Relaxed structures from a DFT study of an adlayer of atomic N on Al-terminated D023-ZrAl3(110)

They can include metastable forms and reference structures, such as a clean host or a free molecule. Learned potentials proposed many of the starting structures, and made any amorphous part.

A slab (Al66N9Zr18), relaxed in rev-vdW-DF2 with the first 48 atoms held:
93
Lattice="12.1265 0 0 -0.2084 12.1247 0 0 0 22.5" pbc="T T F"
Al 6.063 0 6
Al 0.993 1.01 6
Al 8.05 2.021 6
Al 2.979 3.031 6
Al 10.036 4.042 6
Al 4.966 5.052 6
Al -0.104 6.062 6
Al 6.952 7.073 6
Al 1.882 8.083 6
Al 8.938 9.094 6
Al 3.869 10.104 6
Al 10.925 11.114 6
Al 3.529 0.505 7.417
Zr 10.662 1.439 7.417
Zr 5.437 2.602 7.417
Al 0.444 3.537 7.417
Al 7.502 4.546 7.417
Zr 2.508 5.481 7.417
Zr 9.41 6.644 7.417
Al 4.416 7.579 7.417
Al 11.474 8.588 7.417
Zr 6.481 9.523 7.417
Zr 1.256 10.685 7.417
Al 8.389 11.62 7.417
Al 6.063 0 8.834
Al 0.993 1.01 8.834
Al 8.05 2.021 8.834
Al 2.979 3.031 8.834
Al 10.036 4.042 8.834
Al 4.966 5.052 8.834
Al -0.104 6.062 8.834
Al 6.952 7.073 8.834
Al 1.882 8.083 8.834
Al 8.938 9.094 8.834
Al 3.869 10.104 8.834
Al 10.925 11.114 8.834
Zr 3.451 0.581 10.25
Al 10.584 1.516 10.25
Al 5.515 2.525 10.25
Zr 0.522 3.46 10.25
Zr 7.423 4.623 10.25
Al 2.43 5.558 10.25
Al 9.488 6.567 10.25
Zr 4.495 7.502 10.25
Zr 11.396 8.665 10.25
Al 6.403 9.599 10.25
Al 1.334 10.608 10.25
Zr 8.467 11.543 10.25
Al 8.09 2.011 11.53
Al 5.825 12.122 11.523
Al 0.995 1.054 11.643
Al 10.071 4.064 11.612
Al -0.062 6.076 11.563
Al 1.867 8.086 11.597
Al 3.8 10.054 11.588
Al 5.049 5.066 11.708
Al 6.975 7.137 11.747
Al 10.846 11.098 11.668
Al 3.031 3.045 11.786
Al 8.902 9.113 11.77
Al 3.564 0.573 13.071
Zr 5.639 2.51 13.071
Al 7.59 4.706 13.073
Zr 1.089 10.78 13.123
Zr 9.643 6.559 13.206
Al 4.54 7.546 13.172
Al 11.443 8.644 13.185
Zr 6.207 9.724 13.227
Zr 10.821 1.371 13.381
Zr 2.849 5.386 13.43
Al 8.2 11.832 13.429
Al 0.94 3.272 13.827
Al 0.206 6.136 14.339
Al 1.958 8.103 14.264
Al 10.58 3.985 14.428
N 7.245 0.851 14.456
N 6.836 3.742 14.534
Al 6.976 7.217 14.53
Al 8.734 9.091 14.519
Al 10.536 10.848 14.497
N 2.574 11.728 14.513
Al 3.513 10.101 14.622
N 11.851 12.062 14.676
Al 5.592 0.255 14.833
N 10.604 5.74 14.848
Al 8.025 2.393 14.908
N 9.794 2.442 14.899
N 5.257 10.567 14.857
Al 3.541 2.842 15.046
Al 5.623 5.12 14.98
N 3.869 4.647 15.072
Al 1.461 0.682 15.198
N 1.803 2.411 15.262

A slab (Al66N9Zr18), relaxed in rev-vdW-DF2 with the first 48 atoms held:
93
Lattice="12.1265 0 0 -0.2084 12.1247 0 0 0 22.5" pbc="T T F"
Al 6.063 0 6
Al 0.993 1.01 6
Al 8.05 2.021 6
Al 2.979 3.031 6
Al 10.036 4.042 6
Al 4.966 5.052 6
Al -0.104 6.062 6
Al 6.952 7.073 6
Al 1.882 8.083 6
Al 8.938 9.094 6
Al 3.869 10.104 6
Al 10.925 11.114 6
Al 3.529 0.505 7.417
Zr 10.662 1.439 7.417
Zr 5.437 2.602 7.417
Al 0.444 3.537 7.417
Al 7.502 4.546 7.417
Zr 2.508 5.481 7.417
Zr 9.41 6.644 7.417
Al 4.416 7.579 7.417
Al 11.474 8.588 7.417
Zr 6.481 9.523 7.417
Zr 1.256 10.685 7.417
Al 8.389 11.62 7.417
Al 6.063 0 8.834
Al 0.993 1.01 8.834
Al 8.05 2.021 8.834
Al 2.979 3.031 8.834
Al 10.036 4.042 8.834
Al 4.966 5.052 8.834
Al -0.104 6.062 8.834
Al 6.952 7.073 8.834
Al 1.882 8.083 8.834
Al 8.938 9.094 8.834
Al 3.869 10.104 8.834
Al 10.925 11.114 8.834
Zr 3.451 0.581 10.25
Al 10.584 1.516 10.25
Al 5.515 2.525 10.25
Zr 0.522 3.46 10.25
Zr 7.423 4.623 10.25
Al 2.43 5.558 10.25
Al 9.488 6.567 10.25
Zr 4.495 7.502 10.25
Zr 11.396 8.665 10.25
Al 6.403 9.599 10.25
Al 1.334 10.608 10.25
Zr 8.467 11.543 10.25
Al -0.104 6.086 11.547
Al 6.042 0.028 11.558
Al 8.104 2.031 11.553
Al 10.064 4.071 11.587
Al 1.878 8.04 11.567
Al 3.831 10.032 11.56
Al 0.961 0.959 11.651
Al 3.059 3.078 11.671
Al 6.959 7.136 11.738
Al 8.911 9.122 11.722
Al 10.868 11.115 11.748
Al 4.998 5.082 11.756
Al 7.583 4.763 13.011
Zr 1.293 10.562 12.95
Zr 10.626 1.572 13.141
Zr 5.618 2.6 13.108
Zr 9.607 6.634 13.215
Zr 6.244 9.696 13.22
Al 4.555 7.376 13.267
Al 11.384 8.76 13.281
Al 3.265 0.819 13.427
Al 8.163 11.879 13.538
Al 1.08 2.854 13.597
Zr 2.78 5.081 13.72
Al 2.036 7.963 14.232
N 0.712 4.477 14.436
Al 0.133 6.295 14.444
N 6.968 3.798 14.489
Al 8.835 9.321 14.479
Al 10.807 11.163 14.54
N 2.446 11.435 14.506
N 7.271 0.939 14.583
Al 6.997 7.264 14.567
Al 3.615 9.997 14.567
Al 10.97 4.136 14.683
N 2.134 1.867 14.793
Al 8.183 2.476 14.81
N 9.997 2.615 14.82
N 5.297 10.652 14.79
N 10.492 5.873 14.871
Al 5.61 0.34 15.043
Al 5.67 5.06 14.982
N 4.074 4.151 15.079
Al 1.2 0.306 15.158
Al 3.752 2.405 15.573

A slab (Al66N9Zr18), relaxed in rev-vdW-DF2 with the first 48 atoms held:
93
Lattice="12.1265 0 0 -0.2084 12.1247 0 0 0 22.5" pbc="T T F"
Al 6.063 0 6
Al 0.993 1.01 6
Al 8.05 2.021 6
Al 2.979 3.031 6
Al 10.036 4.042 6
Al 4.966 5.052 6
Al -0.104 6.062 6
Al 6.952 7.073 6
Al 1.882 8.083 6
Al 8.938 9.094 6
Al 3.869 10.104 6
Al 10.925 11.114 6
Al 3.529 0.505 7.417
Zr 10.662 1.439 7.417
Zr 5.437 2.602 7.417
Al 0.444 3.537 7.417
Al 7.502 4.546 7.417
Zr 2.508 5.481 7.417
Zr 9.41 6.644 7.417
Al 4.416 7.579 7.417
Al 11.474 8.588 7.417
Zr 6.481 9.523 7.417
Zr 1.256 10.685 7.417
Al 8.389 11.62 7.417
Al 6.063 0 8.834
Al 0.993 1.01 8.834
Al 8.05 2.021 8.834
Al 2.979 3.031 8.834
Al 10.036 4.042 8.834
Al 4.966 5.052 8.834
Al -0.104 6.062 8.834
Al 6.952 7.073 8.834
Al 1.882 8.083 8.834
Al 8.938 9.094 8.834
Al 3.869 10.104 8.834
Al 10.925 11.114 8.834
Zr 3.451 0.581 10.25
Al 10.584 1.516 10.25
Al 5.515 2.525 10.25
Zr 0.522 3.46 10.25
Zr 7.423 4.623 10.25
Al 2.43 5.558 10.25
Al 9.488 6.567 10.25
Zr 4.495 7.502 10.25
Zr 11.396 8.665 10.25
Al 6.403 9.599 10.25
Al 1.334 10.608 10.25
Zr 8.467 11.543 10.25
Al -0.098 6.085 11.542
Al 6.065 0.038 11.563
Al 8.112 2.03 11.571
Al 10.061 4.071 11.587
Al 1.879 8.051 11.581
Al 3.838 10.036 11.56
Al 1.002 1.033 11.717
Al 3.014 3.012 11.746
Al 4.996 5.07 11.739
Al 6.962 7.135 11.736
Al 8.919 9.122 11.719
Al 10.882 11.123 11.747
Al 7.588 4.768 13.013
Zr 1.298 10.59 12.965
Al 3.598 0.539 13.14
Zr 10.66 1.568 13.146
Zr 5.599 2.614 13.142
Zr 9.618 6.639 13.219
Zr 6.27 9.692 13.225
Al 4.572 7.369 13.271
Al 11.41 8.755 13.259
Al 8.213 11.876 13.583
Zr 2.788 5.083 13.674
Al 1.193 2.742 13.935
Al 2.048 7.992 14.247
N 0.731 4.483 14.396
N 2.547 11.523 14.442
N 6.98 3.792 14.489
Al 0.168 6.306 14.461
Al 8.868 9.323 14.478
Al 10.877 11.14 14.541
Al 7.008 7.25 14.572
Al 3.636 10.007 14.583
N 7.333 0.917 14.651
Al 10.987 4.16 14.655
Al 8.217 2.479 14.795
N 10.035 2.629 14.806
N 5.323 10.656 14.796
N 10.525 5.895 14.872
N 4.083 4.068 15.004
Al 5.656 5.035 14.984
Al 5.678 0.336 15.133
Al 1.296 0.256 15.23
N 1.91 1.933 15.436
Al 3.696 2.317 15.492

A slab (Al66N12Zr18), relaxed in rev-vdW-DF2 with the first 48 atoms held:
96
Lattice="12.1265 0 0 -0.2084 12.1247 0 0 0 22.5" pbc="T T F"
Al 6.063 0 6
Al 0.993 1.01 6
Al 8.05 2.021 6
Al 2.979 3.031 6
Al 10.036 4.042 6
Al 4.966 5.052 6
Al -0.104 6.062 6
Al 6.952 7.073 6
Al 1.882 8.083 6
Al 8.938 9.094 6
Al 3.869 10.104 6
Al 10.925 11.114 6
Al 3.529 0.505 7.417
Zr 10.662 1.439 7.417
Zr 5.437 2.602 7.417
Al 0.444 3.537 7.417
Al 7.502 4.546 7.417
Zr 2.508 5.481 7.417
Zr 9.41 6.644 7.417
Al 4.416 7.579 7.417
Al 11.474 8.588 7.417
Zr 6.481 9.523 7.417
Zr 1.256 10.685 7.417
Al 8.389 11.62 7.417
Al 6.063 0 8.834
Al 0.993 1.01 8.834
Al 8.05 2.021 8.834
Al 2.979 3.031 8.834
Al 10.036 4.042 8.834
Al 4.966 5.052 8.834
Al -0.104 6.062 8.834
Al 6.952 7.073 8.834
Al 1.882 8.083 8.834
Al 8.938 9.094 8.834
Al 3.869 10.104 8.834
Al 10.925 11.114 8.834
Zr 3.451 0.581 10.25
Al 10.584 1.516 10.25
Al 5.515 2.525 10.25
Zr 0.522 3.46 10.25
Zr 7.423 4.623 10.25
Al 2.43 5.558 10.25
Al 9.488 6.567 10.25
Zr 4.495 7.502 10.25
Zr 11.396 8.665 10.25
Al 6.403 9.599 10.25
Al 1.334 10.608 10.25
Zr 8.467 11.543 10.25
Al 10.008 4.116 11.545
Al 12.005 6.067 11.509
Al 6.095 0.027 11.597
Al 8.102 2.05 11.553
Al 1.885 7.908 11.589
Al 8.885 9.151 11.631
Al 3.857 10.035 11.592
Al 0.982 0.937 11.679
Al 3.063 3.076 11.709
Al 6.887 7.137 11.676
Al 4.973 5.093 11.753
Al 10.922 11.17 11.754
Zr 10.618 1.714 13.094
Zr 5.639 2.585 13.088
Al 7.423 4.838 13.073
Al 4.347 7.626 13.083
Zr 1.31 10.319 13.084
Al 11.148 8.898 13.194
Zr 6.425 9.611 13.299
Zr 9.254 6.895 13.425
Al 8.273 11.931 13.431
Al 1.063 2.976 13.545
Al 3.192 0.712 13.598
Zr 2.763 5.242 13.712
N 0.627 8.54 14.107
N 0.681 4.656 14.275
Al 0.251 6.588 14.3
N 6.894 3.722 14.536
Al 10.828 11.394 14.538
Al 10.964 4.443 14.552
Al 6.473 7.114 14.642
Al 8.989 9.629 14.62
N 2.385 11.347 14.639
N 4.65 1.409 14.659
N 10.045 2.893 14.712
N 7.9 8.207 14.667
N 7.639 0.853 14.775
N 1.909 1.871 14.819
Al 8.26 2.528 14.803
N 10.613 6.224 14.768
Al 5.993 0.172 14.891
Al 2.313 7.939 14.855
Al 3.7 10.042 14.895
N 5.442 10.537 14.901
Al 1.163 0.245 15.301
Al 3.472 2.659 15.309
N 3.867 4.402 15.283
Al 5.629 4.891 15.278

A slab (Al66N12Zr18), relaxed in rev-vdW-DF2 with the first 48 atoms held:
96
Lattice="12.1265 0 0 -0.2084 12.1247 0 0 0 22.5" pbc="T T F"
Al 6.063 0 6
Al 0.993 1.01 6
Al 8.05 2.021 6
Al 2.979 3.031 6
Al 10.036 4.042 6
Al 4.966 5.052 6
Al -0.104 6.062 6
Al 6.952 7.073 6
Al 1.882 8.083 6
Al 8.938 9.094 6
Al 3.869 10.104 6
Al 10.925 11.114 6
Al 3.529 0.505 7.417
Zr 10.662 1.439 7.417
Zr 5.437 2.602 7.417
Al 0.444 3.537 7.417
Al 7.502 4.546 7.417
Zr 2.508 5.481 7.417
Zr 9.41 6.644 7.417
Al 4.416 7.579 7.417
Al 11.474 8.588 7.417
Zr 6.481 9.523 7.417
Zr 1.256 10.685 7.417
Al 8.389 11.62 7.417
Al 6.063 0 8.834
Al 0.993 1.01 8.834
Al 8.05 2.021 8.834
Al 2.979 3.031 8.834
Al 10.036 4.042 8.834
Al 4.966 5.052 8.834
Al -0.104 6.062 8.834
Al 6.952 7.073 8.834
Al 1.882 8.083 8.834
Al 8.938 9.094 8.834
Al 3.869 10.104 8.834
Al 10.925 11.114 8.834
Zr 3.451 0.581 10.25
Al 10.584 1.516 10.25
Al 5.515 2.525 10.25
Zr 0.522 3.46 10.25
Zr 7.423 4.623 10.25
Al 2.43 5.558 10.25
Al 9.488 6.567 10.25
Zr 4.495 7.502 10.25
Zr 11.396 8.665 10.25
Al 6.403 9.599 10.25
Al 1.334 10.608 10.25
Zr 8.467 11.543 10.25
Al 8.107 2.055 11.546
Al 12.01 6.058 11.496
Al 6.096 0.037 11.597
Al 9.997 4.129 11.552
Al 1.891 7.92 11.583
Al 8.888 9.162 11.634
Al 3.857 10.044 11.595
Al 0.982 0.935 11.677
Al 3.076 3.085 11.7
Al 4.981 5.097 11.745
Al 6.885 7.147 11.672
Al 10.922 11.168 11.759
Zr 10.628 1.721 13.093
Zr 5.654 2.599 13.085
Al 7.42 4.858 13.078
Al 4.356 7.647 13.076
Zr 1.312 10.338 13.095
Al 11.152 8.892 13.208
Zr 6.428 9.631 13.3
Zr 9.218 6.93 13.423
Al 8.281 11.942 13.426
Al 1.061 3.027 13.507
Al 3.197 0.743 13.58
Zr 2.786 5.275 13.686
N 0.663 4.747 14.15
N 0.649 8.531 14.091
Al 10.911 4.514 14.34
N 6.895 3.742 14.541
Al 0.29 6.624 14.488
Al 10.828 11.398 14.538
Al 8.986 9.647 14.631
N 2.379 11.391 14.637
N 7.643 0.89 14.749
N 4.647 1.436 14.659
N 10.058 2.939 14.679
N 10.62 6.297 14.742
Al 6.459 7.137 14.654
N 7.885 8.232 14.676
N 1.897 1.927 14.796
Al 8.277 2.561 14.8
Al 5.998 0.204 14.885
Al 2.358 7.972 14.868
Al 3.7 10.094 14.91
N 5.447 10.569 14.899
Al 1.146 0.299 15.264
Al 3.469 2.694 15.288
N 3.865 4.435 15.271
Al 5.632 4.908 15.289

A slab (Al66N12Zr18), relaxed in rev-vdW-DF2 with the first 48 atoms held:
96
Lattice="12.1265 0 0 -0.2084 12.1247 0 0 0 22.5" pbc="T T F"
Al 6.063 0 6
Al 0.993 1.01 6
Al 8.05 2.021 6
Al 2.979 3.031 6
Al 10.036 4.042 6
Al 4.966 5.052 6
Al -0.104 6.062 6
Al 6.952 7.073 6
Al 1.882 8.083 6
Al 8.938 9.094 6
Al 3.869 10.104 6
Al 10.925 11.114 6
Al 3.529 0.505 7.417
Zr 10.662 1.439 7.417
Zr 5.437 2.602 7.417
Al 0.444 3.537 7.417
Al 7.502 4.546 7.417
Zr 2.508 5.481 7.417
Zr 9.41 6.644 7.417
Al 4.416 7.579 7.417
Al 11.474 8.588 7.417
Zr 6.481 9.523 7.417
Zr 1.256 10.685 7.417
Al 8.389 11.62 7.417
Al 6.063 0 8.834
Al 0.993 1.01 8.834
Al 8.05 2.021 8.834
Al 2.979 3.031 8.834
Al 10.036 4.042 8.834
Al 4.966 5.052 8.834
Al -0.104 6.062 8.834
Al 6.952 7.073 8.834
Al 1.882 8.083 8.834
Al 8.938 9.094 8.834
Al 3.869 10.104 8.834
Al 10.925 11.114 8.834
Zr 3.451 0.581 10.25
Al 10.584 1.516 10.25
Al 5.515 2.525 10.25
Zr 0.522 3.46 10.25
Zr 7.423 4.623 10.25
Al 2.43 5.558 10.25
Al 9.488 6.567 10.25
Zr 4.495 7.502 10.25
Zr 11.396 8.665 10.25
Al 6.403 9.599 10.25
Al 1.334 10.608 10.25
Zr 8.467 11.543 10.25
Al 6.066 0.027 11.575
Al 8.078 2.02 11.556
Al 10.046 4.102 11.623
Al -0.099 6.071 11.614
Al 1.873 8.081 11.615
Al 3.797 10.07 11.566
Al 10.861 11.06 11.649
Al 1.027 1.039 11.664
Al 3.008 3.06 11.749
Al 5.026 5.093 11.701
Al 6.994 7.102 11.795
Al 8.904 9.069 11.828
Zr 5.589 2.676 13.108
Al 7.701 4.675 13.057
Al 4.464 7.504 13.064
Al 11.611 8.44 13.076
Zr 6.151 9.69 13.146
Zr 1.125 10.687 13.064
Al 3.666 0.377 13.238
Zr 10.897 1.227 13.424
Al 8.171 11.762 13.397
Al 1.028 3.096 13.758
Zr 2.999 5.235 13.822
Zr 9.524 6.675 13.818
Al 10.624 3.939 14.358
Al 2.097 8.028 14.409
Al 10.728 10.545 14.437
N 7.066 3.558 14.484
Al 0.192 5.963 14.469
N 4.706 1.311 14.581
N 2.472 11.519 14.567
Al 6.694 7.117 14.665
Al 8.554 9.38 14.672
N 11.777 11.973 14.718
Al 3.537 10.016 14.836
N 7.677 0.491 14.936
Al 8.222 2.18 14.879
N 9.988 2.36 14.896
N 5.308 10.412 14.904
Al 5.969 0.031 14.951
N 4.247 4.173 15.085
N 10.664 5.588 15.1
N 1.825 6.359 15.091
Al 1.41 0.533 15.238
N 8.356 7.667 15.194
N 1.777 2.274 15.304
Al 3.538 2.546 15.269
Al 5.926 4.819 15.285

A slab (Al66N12Zr18), relaxed in rev-vdW-DF2 with the first 48 atoms held:
96
Lattice="12.1265 0 0 -0.2084 12.1247 0 0 0 22.5" pbc="T T F"
Al 6.063 0 6
Al 0.993 1.01 6
Al 8.05 2.021 6
Al 2.979 3.031 6
Al 10.036 4.042 6
Al 4.966 5.052 6
Al -0.104 6.062 6
Al 6.952 7.073 6
Al 1.882 8.083 6
Al 8.938 9.094 6
Al 3.869 10.104 6
Al 10.925 11.114 6
Al 3.529 0.505 7.417
Zr 10.662 1.439 7.417
Zr 5.437 2.602 7.417
Al 0.444 3.537 7.417
Al 7.502 4.546 7.417
Zr 2.508 5.481 7.417
Zr 9.41 6.644 7.417
Al 4.416 7.579 7.417
Al 11.474 8.588 7.417
Zr 6.481 9.523 7.417
Zr 1.256 10.685 7.417
Al 8.389 11.62 7.417
Al 6.063 0 8.834
Al 0.993 1.01 8.834
Al 8.05 2.021 8.834
Al 2.979 3.031 8.834
Al 10.036 4.042 8.834
Al 4.966 5.052 8.834
Al -0.104 6.062 8.834
Al 6.952 7.073 8.834
Al 1.882 8.083 8.834
Al 8.938 9.094 8.834
Al 3.869 10.104 8.834
Al 10.925 11.114 8.834
Zr 3.451 0.581 10.25
Al 10.584 1.516 10.25
Al 5.515 2.525 10.25
Zr 0.522 3.46 10.25
Zr 7.423 4.623 10.25
Al 2.43 5.558 10.25
Al 9.488 6.567 10.25
Zr 4.495 7.502 10.25
Zr 11.396 8.665 10.25
Al 6.403 9.599 10.25
Al 1.334 10.608 10.25
Zr 8.467 11.543 10.25
Al 6.065 0.027 11.574
Al 8.079 2.02 11.556
Al 10.047 4.102 11.624
Al -0.098 6.071 11.614
Al 1.874 8.083 11.615
Al 3.8 10.07 11.566
Al 1.027 1.04 11.664
Al 5.025 5.093 11.702
Al 10.861 11.06 11.652
Al 3.01 3.061 11.751
Al 6.993 7.102 11.794
Al 8.903 9.069 11.826
Zr 5.594 2.674 13.104
Al 7.7 4.677 13.058
Al 4.466 7.504 13.064
Al 11.616 8.441 13.076
Zr 6.153 9.691 13.147
Zr 1.129 10.689 13.063
Al 3.67 0.38 13.237
Zr 10.9 1.228 13.428
Al 8.17 11.765 13.39
Al 1.032 3.097 13.759
Zr 3.002 5.236 13.828
Zr 9.526 6.675 13.814
Al 10.627 3.942 14.358
Al 2.1 8.031 14.411
Al 10.736 10.543 14.446
N 7.066 3.559 14.486
Al 0.194 5.965 14.47
N 4.71 1.314 14.582
N 2.476 11.521 14.566
Al 6.696 7.115 14.664
Al 8.56 9.382 14.67
N 11.779 11.976 14.722
Al 3.542 10.019 14.835
Al 5.973 0.032 14.95
N 7.68 0.492 14.931
Al 8.225 2.183 14.877
N 9.99 2.363 14.896
N 5.313 10.413 14.906
N 4.246 4.179 15.095
N 10.664 5.592 15.099
N 1.826 6.364 15.093
Al 1.414 0.535 15.239
N 8.357 7.669 15.19
N 1.781 2.276 15.305
Al 3.542 2.548 15.27
Al 5.928 4.818 15.288

A slab (Al66N15Zr18), relaxed in rev-vdW-DF2 with the first 48 atoms held:
99
Lattice="12.1265 0 0 -0.2084 12.1247 0 0 0 22.5" pbc="T T F"
Al 6.063 0 6
Al 0.993 1.01 6
Al 8.05 2.021 6
Al 2.979 3.031 6
Al 10.036 4.042 6
Al 4.966 5.052 6
Al -0.104 6.062 6
Al 6.952 7.073 6
Al 1.882 8.083 6
Al 8.938 9.094 6
Al 3.869 10.104 6
Al 10.925 11.114 6
Al 3.529 0.505 7.417
Zr 10.662 1.439 7.417
Zr 5.437 2.602 7.417
Al 0.444 3.537 7.417
Al 7.502 4.546 7.417
Zr 2.508 5.481 7.417
Zr 9.41 6.644 7.417
Al 4.416 7.579 7.417
Al 11.474 8.588 7.417
Zr 6.481 9.523 7.417
Zr 1.256 10.685 7.417
Al 8.389 11.62 7.417
Al 6.063 0 8.834
Al 0.993 1.01 8.834
Al 8.05 2.021 8.834
Al 2.979 3.031 8.834
Al 10.036 4.042 8.834
Al 4.966 5.052 8.834
Al -0.104 6.062 8.834
Al 6.952 7.073 8.834
Al 1.882 8.083 8.834
Al 8.938 9.094 8.834
Al 3.869 10.104 8.834
Al 10.925 11.114 8.834
Zr 3.451 0.581 10.25
Al 10.584 1.516 10.25
Al 5.515 2.525 10.25
Zr 0.522 3.46 10.25
Zr 7.423 4.623 10.25
Al 2.43 5.558 10.25
Al 9.488 6.567 10.25
Zr 4.495 7.502 10.25
Zr 11.396 8.665 10.25
Al 6.403 9.599 10.25
Al 1.334 10.608 10.25
Zr 8.467 11.543 10.25
Al 1.888 8.041 11.517
Al 3.925 10.105 11.547
Al 6.107 0.069 11.64
Al 8.097 2.022 11.564
Al 2.953 3.026 11.646
Al 10.115 4.027 11.575
Al 4.931 5.088 11.562
Al 11.987 6.013 11.597
Al 8.783 9.003 11.613
Al 0.83 0.927 11.783
Al 10.842 11.111 12.017
Al 6.814 7.036 12.058
Al 7.741 4.38 12.901
Zr 5.455 2.828 13.033
Al 11.544 8.474 13.043
Zr 1.528 10.459 13.049
Zr 9.601 6.526 13.145
Al 8.419 11.896 13.167
Al 4.164 7.855 13.3
Zr 2.639 5.29 13.418
Al 0.73 3.019 13.542
Al 3.171 0.975 13.616
Zr 6.467 9.693 13.602
N 5.892 7.281 13.931
N 10.042 11.154 13.956
Al 9.236 9.396 14.179
Al 7.984 2.125 14.346
Al 11.947 5.321 14.442
Al 6.086 0.401 14.529
Al 5.851 5.361 14.538
N 3.143 8.782 14.607
N 0.243 9.281 14.593
Zr 10.621 1.414 14.654
N 4.664 1.567 14.666
N 4.235 4.509 14.677
N 2.364 11.626 14.748
N 2.023 2.252 14.795
N 1.368 6.235 14.798
N 10.263 5.796 14.949
Al 1.556 8.009 14.896
Al 3.715 10.424 15.012
N 5.443 10.819 14.955
Al 11.474 10.809 15.071
N 7.809 9.041 15.193
Al 3.641 2.936 15.325
Al 7.256 7.365 15.288
N 9.368 2.826 15.407
Al 8.926 4.641 15.435
Al 1.418 0.699 15.513
N 7.342 5.601 15.673
N 11.872 0.272 15.933

A slab (Al66N15Zr18), relaxed in rev-vdW-DF2 with the first 48 atoms held:
99
Lattice="12.1265 0 0 -0.2084 12.1247 0 0 0 22.5" pbc="T T F"
Al 6.063 0 6
Al 0.993 1.01 6
Al 8.05 2.021 6
Al 2.979 3.031 6
Al 10.036 4.042 6
Al 4.966 5.052 6
Al -0.104 6.062 6
Al 6.952 7.073 6
Al 1.882 8.083 6
Al 8.938 9.094 6
Al 3.869 10.104 6
Al 10.925 11.114 6
Al 3.529 0.505 7.417
Zr 10.662 1.439 7.417
Zr 5.437 2.602 7.417
Al 0.444 3.537 7.417
Al 7.502 4.546 7.417
Zr 2.508 5.481 7.417
Zr 9.41 6.644 7.417
Al 4.416 7.579 7.417
Al 11.474 8.588 7.417
Zr 6.481 9.523 7.417
Zr 1.256 10.685 7.417
Al 8.389 11.62 7.417
Al 6.063 0 8.834
Al 0.993 1.01 8.834
Al 8.05 2.021 8.834
Al 2.979 3.031 8.834
Al 10.036 4.042 8.834
Al 4.966 5.052 8.834
Al -0.104 6.062 8.834
Al 6.952 7.073 8.834
Al 1.882 8.083 8.834
Al 8.938 9.094 8.834
Al 3.869 10.104 8.834
Al 10.925 11.114 8.834
Zr 3.451 0.581 10.25
Al 10.584 1.516 10.25
Al 5.515 2.525 10.25
Zr 0.522 3.46 10.25
Zr 7.423 4.623 10.25
Al 2.43 5.558 10.25
Al 9.488 6.567 10.25
Zr 4.495 7.502 10.25
Zr 11.396 8.665 10.25
Al 6.403 9.599 10.25
Al 1.334 10.608 10.25
Zr 8.467 11.543 10.25
Al 1.885 8.045 11.509
Al 3.928 10.125 11.535
Al 6.115 0.067 11.647
Al 8.09 2.01 11.566
Al 10.086 4.02 11.589
Al 4.932 5.075 11.553
Al 11.992 6.012 11.586
Al 8.794 9.014 11.614
Al 2.944 3.023 11.657
Al 0.825 0.934 11.797
Al 6.83 7.084 11.949
Al 10.84 11.092 12.011
Zr 5.45 2.794 13.012
Al 7.707 4.404 12.995
Zr 9.618 6.498 13.137
Al 11.553 8.445 13.055
Zr 1.532 10.458 13.057
Al 8.4 11.849 13.139
Al 4.123 7.919 13.248
Zr 2.675 5.305 13.401
Al 3.153 0.981 13.633
Al 0.778 3.028 13.56
Zr 6.423 9.744 13.628
N 5.852 7.335 13.839
N 10.039 11.127 13.944
Al 9.213 9.374 14.185
Al 8.002 2.07 14.329
Al 5.713 5.439 14.28
Al -0.068 5.367 14.41
Zr 10.677 1.32 14.526
Al 6.087 0.425 14.578
N 3.147 8.829 14.587
N 0.256 9.269 14.592
N 4.654 1.581 14.659
N 4.209 4.558 14.769
N 1.463 6.26 14.816
N 2.356 11.634 14.761
N 2.014 2.255 14.863
N 7.584 5.476 14.893
Al 7.386 7.326 14.947
Al 1.586 8.028 14.912
N 10.396 5.783 14.957
Al 3.712 10.456 15.042
N 5.438 10.852 15.011
Al 11.441 10.751 15.097
N 7.762 9.041 15.194
Al 3.64 2.955 15.317
Al 9.175 4.514 15.307
N 9.441 2.714 15.352
Al 1.403 0.687 15.533
N 11.852 0.238 15.907
